Relaxed surfaces of KGeH3 (Pnma)

Miller indices refer to the conventional cell with roughly a = 8.8 Å, b = 5.4 Å, c = 6.8 Å. A slab's termination, or an adsorbate's site, needn't be the most stable one. Unless it was free, the lattice is the bulk crystal's, which may come from another functional.

A (210) slab (12 Ge, 36 H and 12 K atoms), relaxed in r2SCAN:
60
Lattice="6.8736 0 0 0 14.0434 0 0 0 24.6135" pbc="T T F"
H 5.616 0.323 7.805
H 4.694 7.345 7.805
Ge 5.777 6.203 8.14
Ge 4.533 13.225 8.14
H 0.738 2.594 8.34
H 2.699 9.615 8.34
K 4.783 2.845 8.515
H 2.355 4.236 8.505
K 5.527 9.867 8.515
H 1.081 11.258 8.505
H 3.868 0.117 9.27
H 4.793 5.581 9.256
H 6.442 7.139 9.27
H 5.518 12.603 9.256
K 2.362 6.962 9.355
K 1.075 13.984 9.355
Ge 1.259 3.588 9.471
Ge 2.178 10.61 9.471
H 2.3 2.496 10.022
H 1.137 9.518 10.022
H 4.812 3.018 11.251
H 5.499 10.039 11.251
Ge 5.852 1.856 11.663
Ge 4.459 8.878 11.663
H 3.018 5.503 11.78
K 5.882 5.521 11.801
H 0.419 12.524 11.78
K 4.428 12.543 11.801
H 2.104 0.042 11.956
H 1.332 7.064 11.956
H 4.769 1.202 12.658
H 5.541 8.224 12.658
K 2.446 2.745 12.812
H 6.455 2.763 12.833
K 0.991 9.766 12.812
H 3.856 9.785 12.833
Ge 2.415 6.41 12.951
Ge 1.022 13.431 12.951
H 1.375 5.248 13.362
H 2.062 12.27 13.362
H 5.736 5.77 14.592
H 4.574 12.792 14.592
Ge 4.696 4.678 15.142
Ge 5.615 11.699 15.142
H 3.005 1.127 15.343
K 5.798 1.304 15.258
H 0.432 8.149 15.343
K 4.512 8.325 15.258
H 1.356 2.685 15.357
H 2.081 9.707 15.357
H 5.792 4.03 16.109
K 1.346 5.421 16.099
H 4.518 11.051 16.109
K 2.091 12.442 16.099
H 4.175 5.672 16.274
H 6.136 12.694 16.274
Ge 2.34 2.063 16.474
Ge 1.096 9.085 16.474
H 1.257 0.921 16.808
H 2.18 7.943 16.808

A (001) slab (8 Ge, 24 H and 8 K atoms), relaxed in r2SCAN:
40
Lattice="5.4733 0 0 0 8.797 0 0 0 28.3019" pbc="T T F"
H 4.105 6.254 7.782
Ge 4.105 4.721 8.261
K 1.368 7.172 8.544
H 2.955 0.595 8.579
H 5.255 0.595 8.579
H 2.97 5.06 9.364
H 5.24 5.06 9.364
Ge 4.105 0.257 9.643
K 1.368 2.661 9.606
H 4.105 1.754 10.212
H 1.368 7.048 11.272
K 4.105 6.126 11.804
Ge 1.368 8.548 11.834
H 0.22 3.799 11.981
H 2.517 3.799 11.981
H 0.218 8.19 12.898
H 2.519 8.19 12.898
K 4.105 1.728 13.057
Ge 1.368 4.152 13.051
H 1.368 2.656 13.617
H 4.105 6.141 14.685
K 1.368 7.069 15.245
Ge 4.105 4.645 15.251
H 2.955 0.607 15.404
H 5.255 0.607 15.404
H 2.956 4.998 16.32
H 5.254 4.998 16.32
Ge 4.105 0.249 16.468
K 1.368 2.671 16.497
H 4.105 1.749 17.03
H 1.368 7.043 18.09
K 4.105 6.136 18.696
Ge 1.368 8.54 18.659
H 0.234 3.737 18.938
H 2.503 3.737 18.938
H 0.218 8.202 19.723
H 2.519 8.202 19.723
K 4.105 1.625 19.758
Ge 1.368 4.076 20.041
H 1.368 2.543 20.52

A (101) slab (8 Ge, 24 H and 8 K atoms), relaxed in r2SCAN:
40
Lattice="5.4733 0 0 0 11.1639 0 0 0 25.9666" pbc="T T F"
H 2.949 5.474 8.149
H 5.261 5.474 8.149
K 1.368 7.774 8.105
H 4.105 7.384 8.717
H 0.211 10.143 8.818
H 2.525 10.143 8.818
Ge 4.105 5.846 9.204
Ge 1.368 11.089 9.408
K 1.368 3.494 9.533
H 4.105 2.505 9.609
H 1.368 10.275 10.798
Ge 4.105 1.672 10.965
K 4.105 9.26 10.994
Ge 1.368 6.828 11.353
H 2.959 2.612 11.607
H 5.251 2.612 11.607
H 1.368 5.288 11.768
H 0.212 7.186 12.403
H 2.524 7.186 12.403
K 4.105 4.899 12.831
K 1.368 0.865 13.135
H 2.949 9.742 13.564
H 5.261 9.742 13.564
H 4.105 0.476 14.199
H 0.223 3.153 14.359
H 2.514 3.153 14.359
Ge 4.105 10.1 14.614
Ge 1.368 4.092 15.002
K 1.368 7.668 14.973
H 4.105 6.653 15.169
K 4.105 2.27 16.434
H 1.368 3.259 16.357
Ge 4.105 5.839 16.558
Ge 1.368 11.082 16.763
H 2.948 6.785 17.149
H 5.262 6.785 17.149
H 1.368 9.544 17.25
H 0.212 0.29 17.818
H 2.524 0.29 17.818
K 4.105 9.154 17.862

A (310) slab (16 Ge, 48 H and 16 K atoms), relaxed in r2SCAN:
80
Lattice="6.8736 0 0 0 18.628 0 0 0 27.1932" pbc="T T F"
H 5.223 0.196 7.737
Ge 4.149 17.845 8.401
H 0.652 2.394 8.787
H 5.27 16.778 8.783
K 4.715 2.628 9.022
H 4.663 7.132 9.118
H 2.289 3.975 9.194
Ge 5.745 5.949 9.248
K 0.837 18.269 9.24
H 4.341 18.577 9.822
Ge 1.215 3.167 10.065
H 2.66 9.243 10.058
H 4.759 5.144 10.241
K 5.489 9.464 10.286
H 2.262 1.99 10.377
H 5.555 13.983 10.447
H 6.411 6.672 10.525
H 1.038 10.816 10.537
K 2.334 6.472 10.572
Ge 4.463 12.81 10.566
H 0.565 16.238 11.32
Ge 2.143 10.005 11.361
H 5.446 11.98 11.539
K 4.636 16.327 11.526
H 4.886 2.216 11.732
H 1.106 8.824 11.698
K 0.999 13.314 11.831
H 2.231 17.749 11.793
H 3.812 13.521 11.86
Ge 5.957 1.038 11.967
Ge 1.157 16.919 12.648
H 3.036 4.559 12.674
K 5.892 4.6 12.723
H 4.876 0.183 12.799
H 2.19 15.699 12.849
H 5.47 9.13 13.005
H 1.343 6.05 13.149
K 2.499 1.657 13.156
Ge 4.438 7.907 13.196
H 6.506 1.74 13.301
H 0.368 11.393 13.892
Ge 2.436 5.226 13.997
H 5.53 7.083 14.044
K 4.375 11.476 14.037
H 1.404 4.003 14.189
H 4.684 16.063 14.344
H 1.997 12.95 14.394
K 0.982 8.533 14.47
H 3.838 8.574 14.52
Ge 5.717 14.843 14.545
Ge 0.917 12.096 15.226
H 3.062 18.24 15.333
H 4.643 14.013 15.401
K 5.874 18.447 15.362
H 5.767 4.309 15.495
H 1.988 10.917 15.461
H 1.427 1.153 15.654
K 2.237 15.434 15.667
Ge 4.73 3.129 15.832
H 6.308 15.523 15.873
Ge 2.411 0.323 16.627
K 4.54 6.661 16.621
H 5.836 2.317 16.656
H 0.462 6.462 16.668
H 1.318 17.778 16.746
H 4.611 11.143 16.816
K 1.385 3.669 16.907
H 2.114 7.989 16.952
H 4.213 3.89 17.135
Ge 5.658 9.966 17.129
H 2.532 13.184 17.371
Ge 1.128 7.184 17.945
H 4.585 9.159 17.999
K 6.037 13.492 17.953
H 2.211 6.002 18.075
K 2.159 10.505 18.171
H 6.221 10.74 18.407
H 1.603 14.983 18.41
Ge 2.725 13.917 18.792
H 1.651 12.937 19.456
